Relaxed surfaces of Co3Zn2 (P41212)

Miller indices refer to the conventional cell with roughly a = 6.3 Å, c = 6.3 Å. A slab's termination, or an adsorbate's site, needn't be the most stable one. Unless it was free, the lattice is the bulk crystal's, which may come from another functional.

A (101) slab (24 Co and 16 Zn atoms, net moment 35.3 μB), relaxed in RPBE:
40
Lattice="6.288 0 0 0 8.9386 0 0 0 22.8178" pbc="T T F"
Zn 5.451 8.855 7.032
Zn 0.805 4.02 7.384
Zn 1.352 1.395 7.754
Co 0.222 6.569 7.963
Co 5.184 2.268 8.149
Co 2.635 5.641 8.107
Co 4.295 7.294 8.621
Co 3.626 0.636 8.675
Zn 4.926 4.734 8.704
Co 2.872 3.238 8.806
Zn 1.876 7.786 9.31
Co 6.024 0.239 9.505
Co 0.436 2.895 9.749
Co 1.154 5.149 9.751
Co 2.005 1.25 10.249
Co 5.838 6.796 10.322
Co 3.422 5.862 10.547
Zn 4.493 2.043 10.651
Zn 3.887 8.395 11.009
Zn 2.38 3.585 11.378
Zn 5.524 4.454 11.44
Zn 0.743 8.583 11.809
Zn 1.349 5.997 12.167
Co 0.277 2.177 12.271
Co 2.694 1.243 12.496
Co 5.149 6.789 12.569
Co 4.298 2.89 13.067
Co 3.58 5.145 13.069
Co 2.88 7.801 13.313
Zn 5.02 0.253 13.508
Co 6.016 4.801 14.012
Zn 1.782 3.305 14.114
Co 0.482 7.403 14.143
Co 1.151 0.745 14.197
Co 5.779 2.398 14.71
Co 2.04 5.771 14.668
Co 3.366 1.47 14.855
Zn 4.496 6.645 15.064
Zn 3.949 4.019 15.434
Zn 2.307 8.123 15.786

A (101) slab with H added as an adsorbate (24 Co, 1 H and 16 Zn atoms, net moment 34.7 μB), relaxed in RPBE with the first 24 atoms held:
41
Lattice="6.288 0 0 0 8.9386 0 0 0 22.8178" pbc="T T F"
Zn 5.451 8.855 5.782
Zn 0.805 4.02 6.134
Zn 1.352 1.395 6.504
Co 0.222 6.569 6.713
Co 5.184 2.268 6.899
Co 2.635 5.641 6.857
Co 3.626 0.636 7.425
Co 4.295 7.294 7.371
Zn 4.926 4.734 7.454
Co 2.872 3.238 7.556
Zn 1.876 7.786 8.06
Co 6.024 0.239 8.255
Co 0.436 2.895 8.499
Co 1.154 5.149 8.501
Co 2.005 1.25 8.999
Co 5.838 6.796 9.072
Co 3.422 5.862 9.297
Zn 4.493 2.043 9.401
Zn 3.887 8.395 9.759
Zn 2.38 3.585 10.128
Zn 5.524 4.454 10.19
Zn 0.743 8.583 10.559
Zn 1.349 5.997 10.917
Co 0.277 2.177 11.021
Co 2.691 1.254 11.245
Co 5.151 6.787 11.319
Co 4.305 2.884 11.812
Co 3.58 5.137 11.812
Co 2.879 7.804 12.059
Zn 5.01 0.252 12.235
Co 6.015 4.796 12.747
Co 1.158 0.742 12.941
Zn 1.753 3.279 12.888
Co 0.49 7.403 12.888
Co 2.044 5.765 13.409
Co 5.728 2.35 13.528
Co 3.397 1.485 13.639
Zn 4.504 6.637 13.805
Zn 3.928 4.051 14.165
Zn 2.341 8.139 14.525
H 4.675 1.677 14.694

A (101) slab with H added as an adsorbate (24 Co, 1 H and 16 Zn atoms, net moment 34.8 μB), relaxed in RPBE with the first 24 atoms held:
41
Lattice="6.288 0 0 0 8.9386 0 0 0 22.8178" pbc="T T F"
Zn 5.451 8.855 5.782
Zn 0.805 4.02 6.134
Zn 1.352 1.395 6.504
Co 0.222 6.569 6.713
Co 5.184 2.268 6.899
Co 2.635 5.641 6.857
Co 3.626 0.636 7.425
Co 4.295 7.294 7.371
Zn 4.926 4.734 7.454
Co 2.872 3.238 7.556
Zn 1.876 7.786 8.06
Co 6.024 0.239 8.255
Co 0.436 2.895 8.499
Co 1.154 5.149 8.501
Co 2.005 1.25 8.999
Co 5.838 6.796 9.072
Co 3.422 5.862 9.297
Zn 4.493 2.043 9.401
Zn 3.887 8.395 9.759
Zn 2.38 3.585 10.128
Zn 5.524 4.454 10.19
Zn 0.743 8.583 10.559
Zn 1.349 5.997 10.917
Co 0.277 2.177 11.021
Co 2.702 1.244 11.241
Co 5.17 6.796 11.326
Co 4.286 2.881 11.825
Co 3.587 5.137 11.822
Co 2.893 7.75 12.014
Zn 4.983 0.26 12.291
Co 6.017 4.783 12.745
Zn 1.797 3.325 12.85
Co 1.15 0.767 12.909
Co 0.519 7.434 12.896
Co 2.071 5.815 13.437
Co 5.785 2.402 13.464
Co 3.337 1.501 13.685
Zn 4.538 6.607 13.809
Zn 3.951 4.01 14.199
Zn 2.468 8.212 14.497
H 3.372 0.712 15.128

A (101) slab with H added as an adsorbate (24 Co, 1 H and 16 Zn atoms, net moment 34.5 μB), relaxed in RPBE with the first 24 atoms held:
41
Lattice="6.288 0 0 0 8.9386 0 0 0 22.8178" pbc="T T F"
Zn 5.451 8.855 5.782
Zn 0.805 4.02 6.134
Zn 1.352 1.395 6.504
Co 0.222 6.569 6.713
Co 5.184 2.268 6.899
Co 2.635 5.641 6.857
Co 3.626 0.636 7.425
Co 4.295 7.294 7.371
Zn 4.926 4.734 7.454
Co 2.872 3.238 7.556
Zn 1.876 7.786 8.06
Co 6.024 0.239 8.255
Co 0.436 2.895 8.499
Co 1.154 5.149 8.501
Co 2.005 1.25 8.999
Co 5.838 6.796 9.072
Co 3.422 5.862 9.297
Zn 4.493 2.043 9.401
Zn 3.887 8.395 9.759
Zn 2.38 3.585 10.128
Zn 5.524 4.454 10.19
Zn 0.743 8.583 10.559
Zn 1.349 5.997 10.917
Co 0.277 2.177 11.021
Co 2.698 1.246 11.244
Co 5.138 6.787 11.296
Co 4.307 2.891 11.809
Co 3.588 5.133 11.802
Co 2.879 7.811 12.041
Zn 5.023 0.234 12.275
Zn 1.779 3.309 12.847
Co 6.016 4.82 12.795
Co 1.148 0.738 12.936
Co 0.466 7.376 12.932
Co 2.101 5.758 13.425
Co 5.774 2.387 13.456
Co 3.364 1.476 13.602
Zn 4.447 6.658 13.788
H 0.427 5.927 13.934
Zn 3.946 4.016 14.174
Zn 2.337 8.141 14.513

A (101) slab with N added as an adsorbate (24 Co, 1 N and 16 Zn atoms, net moment 32.8 μB), relaxed in RPBE with the first 24 atoms held:
41
Lattice="6.288 0 0 0 8.9386 0 0 0 22.8178" pbc="T T F"
Zn 5.451 8.855 5.782
Zn 0.805 4.02 6.134
Zn 1.352 1.395 6.504
Co 0.222 6.569 6.713
Co 5.184 2.268 6.899
Co 2.635 5.641 6.857
Co 3.626 0.636 7.425
Co 4.295 7.294 7.371
Zn 4.926 4.734 7.454
Co 2.872 3.238 7.556
Zn 1.876 7.786 8.06
Co 6.024 0.239 8.255
Co 0.436 2.895 8.499
Co 1.154 5.149 8.501
Co 2.005 1.25 8.999
Co 5.838 6.796 9.072
Co 3.422 5.862 9.297
Zn 4.493 2.043 9.401
Zn 3.887 8.395 9.759
Zn 2.38 3.585 10.128
Zn 5.524 4.454 10.19
Zn 0.743 8.583 10.559
Zn 1.349 5.997 10.917
Co 0.277 2.177 11.021
Co 2.701 1.234 11.243
Co 5.12 6.795 11.281
Co 4.303 2.883 11.802
Co 3.605 5.137 11.824
Co 2.879 7.746 12.028
Zn 5.007 0.223 12.268
Zn 1.789 3.302 12.811
Co 6.042 4.749 12.848
Co 1.161 0.753 12.926
Co 0.461 7.403 12.904
Co 5.76 2.329 13.464
Co 3.38 1.501 13.608
Co 2.072 5.763 13.585
Zn 4.455 6.625 13.838
N 0.332 5.974 14.009
Zn 3.915 3.979 14.173
Zn 2.45 8.223 14.494

A (101) slab with N added as an adsorbate (24 Co, 1 N and 16 Zn atoms, net moment 34.2 μB), relaxed in RPBE with the first 24 atoms held:
41
Lattice="6.288 0 0 0 8.9386 0 0 0 22.8178" pbc="T T F"
Zn 5.451 8.855 5.782
Zn 0.805 4.02 6.134
Zn 1.352 1.395 6.504
Co 0.222 6.569 6.713
Co 5.184 2.268 6.899
Co 2.635 5.641 6.857
Co 3.626 0.636 7.425
Co 4.295 7.294 7.371
Zn 4.926 4.734 7.454
Co 2.872 3.238 7.556
Zn 1.876 7.786 8.06
Co 6.024 0.239 8.255
Co 0.436 2.895 8.499
Co 1.154 5.149 8.501
Co 2.005 1.25 8.999
Co 5.838 6.796 9.072
Co 3.422 5.862 9.297
Zn 4.493 2.043 9.401
Zn 3.887 8.395 9.759
Zn 2.38 3.585 10.128
Zn 5.524 4.454 10.19
Zn 0.743 8.583 10.559
Zn 1.349 5.997 10.917
Co 0.277 2.177 11.021
Co 2.687 1.247 11.263
Co 5.137 6.786 11.318
Co 4.312 2.875 11.8
Co 3.583 5.12 11.822
Co 2.857 7.83 12.076
Zn 4.986 0.293 12.215
Co 6.019 4.786 12.725
Zn 1.783 3.27 12.867
Co 0.459 7.408 12.875
Co 1.112 0.756 12.951
Co 2.045 5.776 13.395
Co 5.757 2.39 13.58
Co 3.35 1.374 13.737
Zn 4.493 6.642 13.794
Zn 3.846 4.121 14.265
Zn 2.264 8.103 14.535
N 4.456 2.282 14.774

A (101) slab with N added as an adsorbate (24 Co, 1 N and 16 Zn atoms, net moment 34.4 μB), relaxed in RPBE with the first 24 atoms held:
41
Lattice="6.288 0 0 0 8.9386 0 0 0 22.8178" pbc="T T F"
Zn 5.451 8.855 5.782
Zn 0.805 4.02 6.134
Zn 1.352 1.395 6.504
Co 0.222 6.569 6.713
Co 5.184 2.268 6.899
Co 2.635 5.641 6.857
Co 3.626 0.636 7.425
Co 4.295 7.294 7.371
Zn 4.926 4.734 7.454
Co 2.872 3.238 7.556
Zn 1.876 7.786 8.06
Co 6.024 0.239 8.255
Co 0.436 2.895 8.499
Co 1.154 5.149 8.501
Co 2.005 1.25 8.999
Co 5.838 6.796 9.072
Co 3.422 5.862 9.297
Zn 4.493 2.043 9.401
Zn 3.887 8.395 9.759
Zn 2.38 3.585 10.128
Zn 5.524 4.454 10.19
Zn 0.743 8.583 10.559
Zn 1.349 5.997 10.917
Co 0.277 2.177 11.021
Co 2.673 1.225 11.292
Co 5.152 6.806 11.309
Co 4.299 2.884 11.795
Co 3.596 5.14 11.798
Co 2.877 7.758 11.999
Zn 4.992 0.275 12.334
Co 6.041 4.808 12.745
Zn 1.824 3.331 12.774
Co 0.483 7.405 12.864
Co 1.168 0.744 13.131
Co 5.802 2.447 13.448
Co 2.052 5.757 13.408
Co 3.464 1.641 13.762
Zn 4.514 6.634 13.794
Zn 3.972 4.072 14.188
N 2.137 0.913 14.617
Zn 2.343 7.886 14.623
